Relaxed structures: Mo2Ga2C

In Mo2Ga2C, every Ga atom was replaced by Al, Zn, In or Sn. Each began in the structure of Mo2Ga2C, and the atoms and the lattice relaxed within its symmetry.

Mo2Ga2C (P63/mmc), relaxed in BEEF-vdW (VASP):
{"group": "P6_3/mmc", "cell": {"a": 3.067, "c": 18.182}, "sites": [["C", "2a", 0, 0, 0], ["Ga", "4f", "1/3", "2/3", 0.6812], ["Mo", "4f", "1/3", "2/3", 0.0643]]}

Mo2Al2C (P63/mmc), relaxed in PBEsol (GPAW):
{"group": "P6_3/mmc", "cell": {"a": 2.997, "c": 18.457}, "sites": [["Al", "4f", "1/3", "2/3", 0.6796], ["C", "2a", 0, 0, 0], ["Mo", "4f", "1/3", "2/3", 0.0646]]}

Mo2Al2C (P63/mmc), relaxed in BEEF-vdW (VASP):
{"group": "P6_3/mmc", "cell": {"a": 3.019, "c": 18.599}, "sites": [["Al", "4f", "1/3", "2/3", 0.6801], ["C", "2a", 0, 0, 0], ["Mo", "4f", "1/3", "2/3", 0.0651]]}

Mo2Zn2C (P63/mmc), unstable to distortion according to a learned potential, relaxed in PBEsol (GPAW):
{"group": "P6_3/mmc", "cell": {"a": 2.965, "c": 18.591}, "sites": [["C", "2a", 0, 0, 0], ["Mo", "4f", "1/3", "2/3", 0.0638], ["Zn", "4f", "1/3", "2/3", 0.6797]]}

Mo2Zn2C (P63/mmc), unstable to distortion according to a learned potential, relaxed in BEEF-vdW (VASP):
{"group": "P6_3/mmc", "cell": {"a": 3.022, "c": 18.91}, "sites": [["C", "2a", 0, 0, 0], ["Mo", "4f", "1/3", "2/3", 0.0622], ["Zn", "4f", "1/3", "2/3", 0.6785]]}

Mo2In2C (P63/mmc), relaxed in PBEsol (GPAW):
{"group": "P6_3/mmc", "cell": {"a": 3.128, "c": 19.157}, "sites": [["C", "2a", 0, 0, 0], ["In", "4f", "1/3", "2/3", 0.6772], ["Mo", "4f", "1/3", "2/3", 0.0578]]}

Mo2In2C (P63/mmc), relaxed in BEEF-vdW (VASP):
{"group": "P6_3/mmc", "cell": {"a": 3.18, "c": 19.506}, "sites": [["C", "2a", 0, 0, 0], ["In", "4f", "1/3", "2/3", 0.6765], ["Mo", "4f", "1/3", "2/3", 0.0568]]}

Mo2Sn2C (P63/mmc), relaxed in PBEsol (GPAW):
{"group": "P6_3/mmc", "cell": {"a": 3.248, "c": 18.212}, "sites": [["C", "2a", 0, 0, 0], ["Mo", "4f", "1/3", "2/3", 0.0576], ["Sn", "4f", "1/3", "2/3", 0.6733]]}

Mo2Sn2C (P63/mmc), relaxed in BEEF-vdW (VASP):
{"group": "P6_3/mmc", "cell": {"a": 3.295, "c": 18.579}, "sites": [["C", "2a", 0, 0, 0], ["Mo", "4f", "1/3", "2/3", 0.0568], ["Sn", "4f", "1/3", "2/3", 0.6726]]}

Mo2Al2C (P63/mmc), held on the lattice of Mo2Ga2C, relaxed in r2SCAN (VASP):
{"group": "P6_3/mmc", "cell": {"a": 3.052, "c": 17.973}, "sites": [["Al", "4f", "1/3", "2/3", 0.6796], ["C", "2a", 0, 0, 0], ["Mo", "4f", "1/3", "2/3", 0.0646]]}

Mo2Al2C (P63/mmc), held on the lattice of Mo2Ga2C, relaxed in PBEsol (GPAW):
{"group": "P6_3/mmc", "cell": {"a": 3.022, "c": 17.993}, "sites": [["Al", "4f", "1/3", "2/3", 0.6796], ["C", "2a", 0, 0, 0], ["Mo", "4f", "1/3", "2/3", 0.0643]]}

Mo2Al2C (P63/mmc), held on the lattice of Mo2Ga2C, relaxed in BEEF-vdW (VASP):
{"group": "P6_3/mmc", "cell": {"a": 3.067, "c": 18.181}, "sites": [["Al", "4f", "1/3", "2/3", 0.6797], ["C", "2a", 0, 0, 0], ["Mo", "4f", "1/3", "2/3", 0.0641]]}
